Relaxed structures: R-3m Ti8C5(0001) on R-3m Bi2Se3(0001)

3 cells of Ti8C5(0001) on 7 of Bi2Se3(0001), with [01-10] along [41-50]; the film is strained by +3.6% and +3.6% in the plane and −1.7% along its normal. The learned potential PET-MAD placed the film on the substrate, for up to three pairs of terminations. DFT then relaxed up to 6 Å on each side of the interface, with the rest of the substrate held and the rest of the film rigid, and the same atoms of each slab alone.

The interface (42 Bi, 45 C, 63 Se and 72 Ti atoms), relaxed in r2SCAN+rVV10:
222
Lattice="-2.0738 10.7757 0 -8.2951 -7.1838 0 0 0 56" pbc="T T F"
Se -8.287 -7.177 6.907
Se -6.213 -3.585 6.907
Se -8.287 0.007 6.907
Se -4.139 0.007 6.907
Se -6.213 3.599 6.907
Se -2.066 3.599 6.907
Se -4.139 7.191 6.907
Bi -8.289 -2.388 8.446
Bi -4.141 -2.388 8.446
Bi -6.215 1.204 8.446
Bi -2.067 1.204 8.446
Bi -8.289 4.795 8.446
Bi -4.141 4.795 8.446
Bi -2.067 8.387 8.446
Se -8.29 -4.786 10.383
Se -6.216 -1.194 10.383
Se -2.069 -1.194 10.383
Se -8.29 2.398 10.383
Se -4.143 2.398 10.383
Se -6.216 5.99 10.383
Se -2.069 5.99 10.383
Bi -6.221 -3.592 12.302
Bi -8.295 0 12.302
Bi -4.148 0 12.302
Bi 0 0 12.302
Bi -6.221 3.592 12.302
Bi -2.074 3.592 12.302
Bi -4.148 7.184 12.302
Se -8.295 -2.395 13.861
Se -4.148 -2.395 13.861
Se -6.221 1.197 13.861
Se -2.074 1.197 13.861
Se -8.295 4.789 13.861
Se -4.148 4.789 13.861
Se -2.074 8.381 13.861
Se -8.295 -4.789 16.607
Se -6.221 -1.197 16.607
Se -2.074 -1.197 16.607
Se -8.295 2.395 16.607
Se -4.148 2.395 16.607
Se -6.221 5.986 16.607
Se -2.074 5.986 16.607
Bi -6.221 -3.592 18.166
Bi -8.295 0 18.166
Bi -4.148 0 18.166
Bi 0 0 18.166
Bi -6.221 3.592 18.166
Bi -2.074 3.592 18.166
Bi -4.148 7.184 18.166
Se -8.295 -2.395 20.101
Se -4.148 -2.395 20.101
Se -6.221 1.197 20.101
Se -2.074 1.197 20.101
Se -8.295 4.789 20.101
Se -4.148 4.789 20.101
Se -2.074 8.381 20.101
Bi -8.295 -4.789 22.037
Bi -6.221 -1.197 22.037
Bi -2.074 -1.197 22.037
Bi -8.295 2.395 22.037
Bi -4.148 2.395 22.037
Bi -6.221 5.986 22.037
Bi -2.074 5.986 22.037
Se -6.221 -3.592 23.596
Se -8.295 0 23.596
Se -4.148 0 23.596
Se 0 0 23.596
Se -6.221 3.592 23.596
Se -2.074 3.592 23.596
Se -4.148 7.184 23.596
Se -8.295 -2.395 26.342
Se -4.148 -2.395 26.342
Se -6.221 1.197 26.342
Se -2.074 1.197 26.342
Se -8.295 4.789 26.342
Se -4.148 4.789 26.342
Se -2.074 8.381 26.342
Bi -8.295 -4.789 27.901
Bi -6.221 -1.197 27.901
Bi -2.074 -1.197 27.901
Bi -8.295 2.395 27.901
Bi -4.148 2.395 27.901
Bi -6.221 5.986 27.901
Bi -2.074 5.986 27.901
Se -6.268 -3.599 29.82
Se -8.296 0.059 29.841
Se -4.172 0.062 29.83
Se -6.213 3.686 29.801
Se -4.157 7.127 29.833
Se -2.059 10.672 29.814
Se -2.001 3.551 29.981
Bi -6.69 -5.649 31.648
Bi -2.333 7.654 31.745
Bi -8.755 -1.945 31.76
Bi -5.662 1.265 31.818
Bi -1.465 1.389 31.815
Bi -4.304 4.017 31.787
Bi -5.019 -1.227 33.508
Se -2.315 -0.693 34.019
Se -1.619 3.426 34.004
Se -6.36 -4.104 34.107
Se -8.36 -0.067 34.083
Se -9.514 3.329 34.101
Se -6.073 3.844 34.091
Se -3.757 6.606 34.095
Ti -8.07 4.68 35.844
Ti -1.841 5.897 35.887
Ti -8.053 -3.714 35.982
Ti -5.024 -3.095 36.014
Ti -3.904 -0.112 35.998
Ti -0.803 0.421 35.964
Ti -9.101 1.684 35.988
Ti -5.933 2.305 36.049
Ti -4.931 5.237 35.996
Ti -3.89 8.298 35.999
Ti -6.977 -0.741 36.057
Ti -2.917 2.901 36.075
C -7.731 -5.497 37.004
C -3.558 -1.915 37.044
C -7.702 2.857 37.02
C -6.658 5.883 37.01
C -6.684 -2.531 37.128
C -8.738 -0.123 37.107
C -5.655 0.483 37.078
C -2.513 1.107 37.055
C -1.512 4.069 37.086
C -3.564 6.479 37.101
C -2.519 9.475 37.106
C -4.622 3.483 37.167
Ti -6.315 -4.407 38.222
Ti -8.495 -1.901 38.224
Ti -2.254 -0.673 38.248
Ti -7.37 1.075 38.203
Ti -1.13 2.259 38.187
Ti -9.37 3.543 38.212
Ti -6.433 4.122 38.23
Ti -3.162 4.75 38.243
Ti -5.292 7.074 38.178
Ti -2.158 7.59 38.228
Ti -5.22 -1.268 38.262
Ti -4.25 1.601 38.275
C -3.901 -0.124 39.525
C -8.062 4.671 39.507
C -1.835 5.872 39.519
Ti -7.646 -5.536 40.8
Ti -6.675 -2.512 40.798
Ti -3.57 -1.837 40.799
Ti -8.807 -0.162 40.799
Ti -5.572 0.451 40.8
Ti -2.586 1.035 40.799
Ti -7.718 2.953 40.799
Ti -4.601 3.474 40.798
Ti -1.497 4.15 40.799
Ti -6.734 5.824 40.799
Ti -3.498 6.437 40.8
Ti -2.528 9.461 40.798
C -6.329 -4.307 41.941
C -8.403 -1.913 41.941
C -5.293 -1.314 41.939
C -2.182 -0.716 41.941
C -7.366 1.081 41.942
C -4.255 1.68 41.941
C -1.145 2.278 41.942
C -9.44 3.475 41.939
C -6.329 4.073 41.941
C -3.219 4.673 41.939
C -5.292 7.067 41.942
C -2.181 7.666 41.941
Ti -7.994 -3.666 43.084
Ti -5.017 -3.076 43.082
Ti -7.013 -0.793 43.083
Ti -3.91 -0.117 43.083
Ti -0.792 0.404 43.083
Ti -9.164 1.713 43.082
Ti -5.92 2.321 43.084
Ti -2.943 2.91 43.082
Ti -8.058 4.672 43.083
Ti -4.939 5.193 43.083
Ti -1.836 5.87 43.083
Ti -3.846 8.307 43.084
C -6.674 -2.512 44.364
C -4.601 3.475 44.364
C -2.527 9.461 44.364
Ti -6.34 -4.245 45.646
Ti -8.351 -1.931 45.646
Ti -5.337 -1.354 45.646
Ti -2.13 -0.733 45.646
Ti -7.37 1.083 45.591
Ti -4.266 1.742 45.646
Ti -1.148 2.28 45.591
Ti -9.485 3.435 45.646
Ti -6.278 4.056 45.646
Ti -3.263 4.632 45.646
Ti -5.296 7.069 45.591
Ti -2.192 7.728 45.646
C -8.056 -3.705 46.779
C -4.953 -3.108 46.785
C -7.021 -0.719 46.776
C -0.8 0.478 46.776
C -9.101 1.682 46.785
C -5.982 2.281 46.779
C -2.88 2.879 46.785
C -4.948 5.267 46.776
C -3.908 8.268 46.779
C -3.909 -0.116 46.906
C -8.057 4.673 46.906
C -1.836 5.871 46.906
Ti -6.681 -2.507 47.847
Ti -4.608 3.48 47.847
Ti -2.534 9.466 47.847
Ti -7.85 -5.459 47.92
Ti -3.537 -2.054 47.925
Ti -8.639 -0.024 47.925
Ti -5.776 0.528 47.92
Ti -2.418 1.173 47.925
Ti -7.684 2.736 47.925
Ti -1.463 3.933 47.925
Ti -6.566 5.962 47.925
Ti -3.702 6.514 47.92
C -7.361 1.078 49.045
C -1.14 2.275 49.045
C -5.288 7.064 49.045

The strained slab of R-3m Ti8C5(0001) alone (45 C and 72 Ti atoms), relaxed in r2SCAN+rVV10:
117
Lattice="-2.0738 10.7757 0 -8.2951 -7.1838 0 0 0 26.88" pbc="T T F"
Ti -3.905 -0.112 6.921
Ti -8.053 4.677 6.921
Ti -1.831 5.874 6.921
Ti -8.009 -3.66 6.981
Ti -5.004 -3.086 6.979
Ti -7.009 -0.774 6.981
Ti -0.788 0.424 6.981
Ti -9.152 1.704 6.98
Ti -5.935 2.326 6.981
Ti -2.93 2.901 6.979
Ti -4.935 5.213 6.981
Ti -3.861 8.313 6.981
C -5.653 0.492 7.949
C -3.579 6.479 7.95
C -7.726 -5.494 7.95
C -3.559 -1.925 7.955
C -8.734 -0.1 7.956
C -2.513 1.097 7.957
C -7.707 2.865 7.955
C -1.485 4.062 7.955
C -6.66 5.886 7.956
C -6.673 -2.507 8.09
C -4.599 3.48 8.09
C -2.525 9.466 8.09
Ti -7.364 1.085 9.132
Ti -1.143 2.283 9.132
Ti -5.29 7.072 9.132
Ti -6.312 -4.388 9.195
Ti -8.484 -1.879 9.196
Ti -5.224 -1.253 9.194
Ti -2.262 -0.681 9.196
Ti -4.238 1.599 9.195
Ti -9.372 3.536 9.194
Ti -6.41 4.108 9.196
Ti -3.151 4.733 9.194
Ti -2.164 7.585 9.195
C -3.909 -0.112 10.461
C -8.057 4.678 10.461
C -1.835 5.875 10.461
Ti -7.644 -5.532 11.728
Ti -6.674 -2.508 11.727
Ti -3.569 -1.832 11.727
Ti -8.806 -0.158 11.728
Ti -5.571 0.455 11.728
Ti -2.584 1.04 11.728
Ti -7.716 2.957 11.727
Ti -4.6 3.479 11.727
Ti -1.495 4.154 11.727
Ti -6.732 5.829 11.728
Ti -3.497 6.441 11.728
Ti -2.526 9.465 11.727
C -6.327 -4.303 12.87
C -8.402 -1.909 12.87
C -5.291 -1.309 12.868
C -2.18 -0.711 12.87
C -7.365 1.085 12.871
C -4.253 1.684 12.87
C -1.143 2.283 12.871
C -9.439 3.48 12.868
C -6.328 4.078 12.87
C -3.218 4.677 12.868
C -5.291 7.072 12.871
C -2.179 7.67 12.87
Ti -7.992 -3.661 14.013
Ti -5.015 -3.072 14.011
Ti -7.012 -0.789 14.012
Ti -3.909 -0.112 14.012
Ti -0.79 0.408 14.012
Ti -9.163 1.717 14.011
Ti -5.919 2.325 14.013
Ti -2.941 2.915 14.011
Ti -8.056 4.677 14.012
Ti -4.938 5.198 14.012
Ti -1.835 5.874 14.012
Ti -3.845 8.312 14.013
C -6.673 -2.507 15.293
C -4.599 3.479 15.293
C -2.525 9.466 15.293
Ti -7.368 1.087 16.519
Ti -1.147 2.285 16.519
Ti -5.295 7.074 16.519
Ti -6.338 -4.24 16.575
Ti -8.35 -1.926 16.575
Ti -5.336 -1.35 16.575
Ti -2.129 -0.729 16.575
Ti -4.265 1.746 16.575
Ti -9.483 3.439 16.575
Ti -6.276 4.06 16.575
Ti -3.262 4.637 16.575
Ti -2.191 7.733 16.575
C -8.054 -3.701 17.707
C -4.952 -3.103 17.714
C -7.02 -0.715 17.705
C -0.799 0.483 17.705
C -9.1 1.686 17.714
C -5.98 2.286 17.707
C -2.878 2.883 17.714
C -4.946 5.272 17.705
C -3.907 8.272 17.707
C -3.908 -0.112 17.835
C -8.056 4.678 17.835
C -1.834 5.875 17.835
Ti -7.848 -5.454 18.849
Ti -6.68 -2.503 18.776
Ti -5.774 0.532 18.849
Ti -4.606 3.484 18.776
Ti -3.701 6.519 18.849
Ti -2.532 9.47 18.776
Ti -3.535 -2.049 18.854
Ti -8.638 -0.02 18.854
Ti -2.417 1.177 18.854
Ti -7.683 2.74 18.854
Ti -1.462 3.937 18.854
Ti -6.564 5.966 18.854
C -7.36 1.082 19.974
C -1.139 2.279 19.974
C -5.286 7.069 19.974

The interface (42 Bi, 45 C, 63 Se and 72 Ti atoms), relaxed in r2SCAN+rVV10:
222
Lattice="-2.0738 10.7757 0 -8.2951 -7.1838 0 0 0 56" pbc="T T F"
Se -8.287 -7.177 7.408
Se -6.213 -3.585 7.408
Se -8.287 0.007 7.408
Se -4.139 0.007 7.408
Se -6.213 3.599 7.408
Se -2.066 3.599 7.408
Se -4.139 7.191 7.408
Bi -8.289 -2.388 8.947
Bi -4.141 -2.388 8.947
Bi -6.215 1.204 8.947
Bi -2.067 1.204 8.947
Bi -8.289 4.795 8.947
Bi -4.141 4.795 8.947
Bi -2.067 8.387 8.947
Se -8.29 -4.786 10.884
Se -6.216 -1.194 10.884
Se -2.069 -1.194 10.884
Se -8.29 2.398 10.884
Se -4.143 2.398 10.884
Se -6.216 5.99 10.884
Se -2.069 5.99 10.884
Bi -6.221 -3.592 12.803
Bi -8.295 0 12.803
Bi -4.148 0 12.803
Bi 0 0 12.803
Bi -6.221 3.592 12.803
Bi -2.074 3.592 12.803
Bi -4.148 7.184 12.803
Se -8.295 -2.395 14.361
Se -4.148 -2.395 14.361
Se -6.221 1.197 14.361
Se -2.074 1.197 14.361
Se -8.295 4.789 14.361
Se -4.148 4.789 14.361
Se -2.074 8.381 14.361
Se -8.295 -4.789 17.108
Se -6.221 -1.197 17.108
Se -2.074 -1.197 17.108
Se -8.295 2.395 17.108
Se -4.148 2.395 17.108
Se -6.221 5.986 17.108
Se -2.074 5.986 17.108
Bi -6.221 -3.592 18.667
Bi -8.295 0 18.667
Bi -4.148 0 18.667
Bi 0 0 18.667
Bi -6.221 3.592 18.667
Bi -2.074 3.592 18.667
Bi -4.148 7.184 18.667
Se -8.295 -2.395 20.602
Se -4.148 -2.395 20.602
Se -6.221 1.197 20.602
Se -2.074 1.197 20.602
Se -8.295 4.789 20.602
Se -4.148 4.789 20.602
Se -2.074 8.381 20.602
Bi -8.295 -4.789 22.538
Bi -6.221 -1.197 22.538
Bi -2.074 -1.197 22.538
Bi -8.295 2.395 22.538
Bi -4.148 2.395 22.538
Bi -6.221 5.986 22.538
Bi -2.074 5.986 22.538
Se -6.221 -3.592 24.097
Se -8.295 0 24.097
Se -4.148 0 24.097
Se 0 0 24.097
Se -6.221 3.592 24.097
Se -2.074 3.592 24.097
Se -4.148 7.184 24.097
Se -8.295 -2.395 26.843
Se -4.148 -2.395 26.843
Se -6.221 1.197 26.843
Se -2.074 1.197 26.843
Se -8.295 4.789 26.843
Se -4.148 4.789 26.843
Se -2.074 8.381 26.843
Bi -8.295 -4.789 28.402
Bi -6.221 -1.197 28.402
Bi -2.074 -1.197 28.402
Bi -8.295 2.395 28.402
Bi -4.148 2.395 28.402
Bi -6.221 5.986 28.402
Bi -2.074 5.986 28.402
Se -4.156 7.236 30.136
Se -4.22 -0.004 30.246
Se -6.259 -3.613 30.384
Se -10.191 3.538 30.362
Se -2.092 3.554 30.353
Se -6.224 3.656 30.43
Se -8.3 -0.043 30.527
Bi -8.179 4.82 31.827
Bi -3.563 -2.162 32.081
Bi -9.05 -2.165 32.199
Bi -2.224 0.562 32.449
Bi -9.261 1.556 32.663
Bi -4.967 1.674 33.313
Bi -3.215 6.715 33.302
Se -8.784 -4.341 34.687
Se -8.145 -0.112 34.744
Se -3.759 3.749 34.688
Se -4.835 -1.237 34.789
Se -7.269 3.199 34.792
Se -6.203 6.401 34.768
Se -1.246 -0.566 34.878
C -4.928 0.627 35.346
C -7.246 -5.098 35.503
C -2.961 6.837 35.499
Ti -5.359 2.472 36.528
Ti -7.664 5.047 36.498
Ti -4.348 5.639 36.531
Ti -8.46 1.934 36.589
Ti -1.361 6.232 36.629
Ti -4.38 -2.837 36.703
Ti -6.435 -0.381 36.678
Ti -3.345 0.106 36.672
Ti -0.211 0.888 36.668
Ti -2.283 3.166 36.663
Ti -3.33 8.434 36.681
Ti -7.5 -3.457 36.764
C -6.777 1.383 37.729
C -3.672 1.949 37.727
C -8.885 3.773 37.725
C -2.664 4.952 37.744
C -5.779 -4.013 37.803
C -7.826 -1.607 37.828
C -4.714 -0.984 37.849
C -5.751 4.341 37.774
C -4.729 7.324 37.787
C -1.616 7.944 37.776
C -0.555 2.595 37.875
C -1.606 -0.419 37.984
Ti -8.194 0.258 38.93
Ti -5.059 0.816 38.907
Ti -1.98 1.459 38.947
Ti -10.157 2.535 38.914
Ti -7.191 3.136 38.867
Ti -3.982 3.742 38.882
Ti -1.007 4.352 38.943
Ti -6.135 6.194 38.912
Ti -3.019 6.719 38.94
Ti -7.119 -5.234 38.96
Ti -6.024 -2.216 38.965
Ti -3.038 -1.699 38.959
C -4.377 -2.834 40.213
C -8.511 1.98 40.195
C -2.323 3.181 40.208
Ti -5.708 -3.963 41.487
Ti -7.834 -1.619 41.486
Ti -4.703 -1.091 41.488
Ti -1.613 -0.422 41.486
Ti -6.873 1.391 41.487
Ti -3.635 2.024 41.487
Ti -0.651 2.588 41.487
Ti -8.851 3.699 41.488
Ti -5.76 4.367 41.486
Ti -2.629 4.896 41.488
Ti -4.799 7.377 41.487
Ti -1.561 8.01 41.487
C -7.144 -5.211 42.63
C -6.107 -2.219 42.629
C -2.997 -1.619 42.627
C -8.181 0.176 42.63
C -5.071 0.775 42.63
C -1.959 1.373 42.63
C -7.144 3.17 42.627
C -4.034 3.768 42.629
C -0.923 4.367 42.627
C -6.107 6.163 42.63
C -2.997 6.761 42.63
C -1.96 9.754 42.629
Ti -7.513 -3.341 43.77
Ti -4.379 -2.817 43.771
Ti -6.504 -0.479 43.773
Ti -3.266 0.158 43.771
Ti -0.283 0.718 43.773
Ti -8.526 1.973 43.771
Ti -5.439 2.645 43.77
Ti -2.305 3.17 43.771
Ti -7.414 4.947 43.771
Ti -4.431 5.507 43.773
Ti -1.192 6.144 43.771
Ti -3.365 8.632 43.77
C -7.834 -1.62 45.046
C -1.613 -0.423 45.046
C -5.761 4.366 45.046
Ti -9.136 -2.745 46.311
Ti -6.211 -2.183 46.31
Ti -2.915 -1.548 46.311
Ti -8.162 0.072 46.309
Ti -1.94 1.269 46.309
Ti -7.062 3.242 46.311
Ti -4.137 3.804 46.31
Ti -6.088 6.059 46.309
Ti -2.063 9.79 46.31
Ti -7.145 -5.211 46.402
Ti -5.071 0.775 46.402
Ti -2.997 6.762 46.402
C -4.38 -2.816 47.347
C -8.528 1.973 47.347
C -2.306 3.17 47.347
C -7.488 -3.419 47.568
C -6.449 -0.418 47.565
C -3.346 0.18 47.565
C -0.228 0.78 47.565
C -5.414 2.567 47.568
C -7.494 4.969 47.565
C -4.375 5.569 47.565
C -1.272 6.166 47.565
C -3.341 8.554 47.568
Ti -5.673 -3.937 48.5
Ti -4.702 -1.131 48.501
Ti -9.821 0.852 48.5
Ti -6.907 1.414 48.499
Ti -3.6 2.049 48.5
Ti -0.686 2.611 48.499
Ti -8.85 3.659 48.501
Ti -2.628 4.856 48.501
Ti -4.833 7.4 48.499
Ti -7.834 -1.617 48.59
Ti -1.613 -0.419 48.59
Ti -5.76 4.37 48.59

The strained slab of R-3m Ti8C5(0001) alone (45 C and 72 Ti atoms), relaxed in r2SCAN+rVV10:
117
Lattice="-2.0738 10.7757 0 -8.2951 -7.1838 0 0 0 26.88" pbc="T T F"
C -7.14 -5.197 6.971
C -5.066 0.79 6.971
C -2.993 6.777 6.971
Ti -8.432 -6.317 8.054
Ti -7.462 -3.516 8.054
Ti -4.366 -2.804 8.095
Ti -6.359 -0.33 8.054
Ti -3.446 0.228 8.05
Ti -8.514 1.985 8.095
Ti -5.389 2.47 8.054
Ti -2.293 3.183 8.095
Ti -7.593 5.018 8.05
Ti -4.285 5.656 8.054
Ti -1.372 6.215 8.05
Ti -3.315 8.457 8.054
C -7.827 -1.606 9.076
C -1.606 -0.409 9.077
C -5.753 4.381 9.076
C -5.752 -3.998 9.162
C -4.717 -1.009 9.163
C -6.791 1.388 9.169
C -3.678 1.989 9.162
C -0.57 2.585 9.169
C -8.864 3.78 9.163
C -2.643 4.977 9.163
C -4.717 7.374 9.169
C -1.605 7.975 9.162
Ti -6.043 -2.223 10.313
Ti -3.031 -1.642 10.312
Ti -8.185 0.245 10.311
Ti -1.964 1.442 10.311
Ti -7.178 3.147 10.312
Ti -3.97 3.763 10.313
Ti -0.957 4.344 10.312
Ti -6.111 6.231 10.311
Ti -1.896 9.75 10.313
Ti -7.135 -5.198 10.351
Ti -5.061 0.789 10.351
Ti -2.987 6.775 10.351
C -4.371 -2.803 11.59
C -8.519 1.986 11.59
C -2.297 3.183 11.59
Ti -5.699 -3.949 12.869
Ti -7.825 -1.606 12.868
Ti -4.694 -1.077 12.869
Ti -1.604 -0.409 12.868
Ti -6.864 1.404 12.869
Ti -3.625 2.037 12.869
Ti -0.642 2.601 12.869
Ti -8.841 3.712 12.869
Ti -5.751 4.38 12.868
Ti -2.62 4.909 12.869
Ti -4.79 7.39 12.869
Ti -1.552 8.024 12.869
C -7.135 -5.198 14.012
C -6.098 -2.206 14.011
C -2.987 -1.606 14.009
C -8.171 0.189 14.011
C -5.061 0.788 14.012
C -1.95 1.387 14.011
C -7.135 3.183 14.009
C -4.025 3.781 14.011
C -0.914 4.381 14.009
C -6.098 6.176 14.011
C -2.988 6.775 14.012
C -1.951 9.767 14.011
Ti -7.504 -3.328 15.152
Ti -4.37 -2.803 15.153
Ti -9.478 -1.026 15.153
Ti -6.495 -0.466 15.154
Ti -3.257 0.171 15.153
Ti -0.274 0.732 15.154
Ti -8.517 1.986 15.153
Ti -5.43 2.658 15.152
Ti -2.296 3.183 15.153
Ti -7.404 4.96 15.153
Ti -4.421 5.521 15.154
Ti -3.356 8.645 15.152
C -7.825 -1.607 16.428
C -1.604 -0.41 16.428
C -5.751 4.379 16.428
Ti -9.127 -2.732 17.692
Ti -6.202 -2.17 17.692
Ti -2.906 -1.534 17.692
Ti -8.152 0.085 17.691
Ti -1.931 1.283 17.691
Ti -7.053 3.255 17.692
Ti -4.128 3.817 17.692
Ti -6.079 6.072 17.691
Ti -2.054 9.803 17.692
Ti -7.136 -5.198 17.784
Ti -5.062 0.789 17.784
Ti -2.988 6.775 17.784
C -4.371 -2.803 18.728
C -8.518 1.986 18.728
C -2.297 3.184 18.728
C -7.479 -3.406 18.949
C -6.44 -0.404 18.947
C -3.337 0.193 18.947
C -0.218 0.793 18.947
C -5.405 2.581 18.949
C -7.484 4.982 18.947
C -4.366 5.582 18.947
C -1.263 6.179 18.947
C -3.332 8.567 18.949
Ti -5.664 -3.924 19.882
Ti -4.693 -1.117 19.883
Ti -9.812 0.865 19.882
Ti -6.898 1.427 19.88
Ti -3.591 2.062 19.882
Ti -0.676 2.624 19.88
Ti -8.841 3.672 19.883
Ti -2.619 4.869 19.883
Ti -4.824 7.413 19.88
Ti -7.825 -1.603 19.972
Ti -1.603 -0.406 19.972
Ti -5.751 4.383 19.972
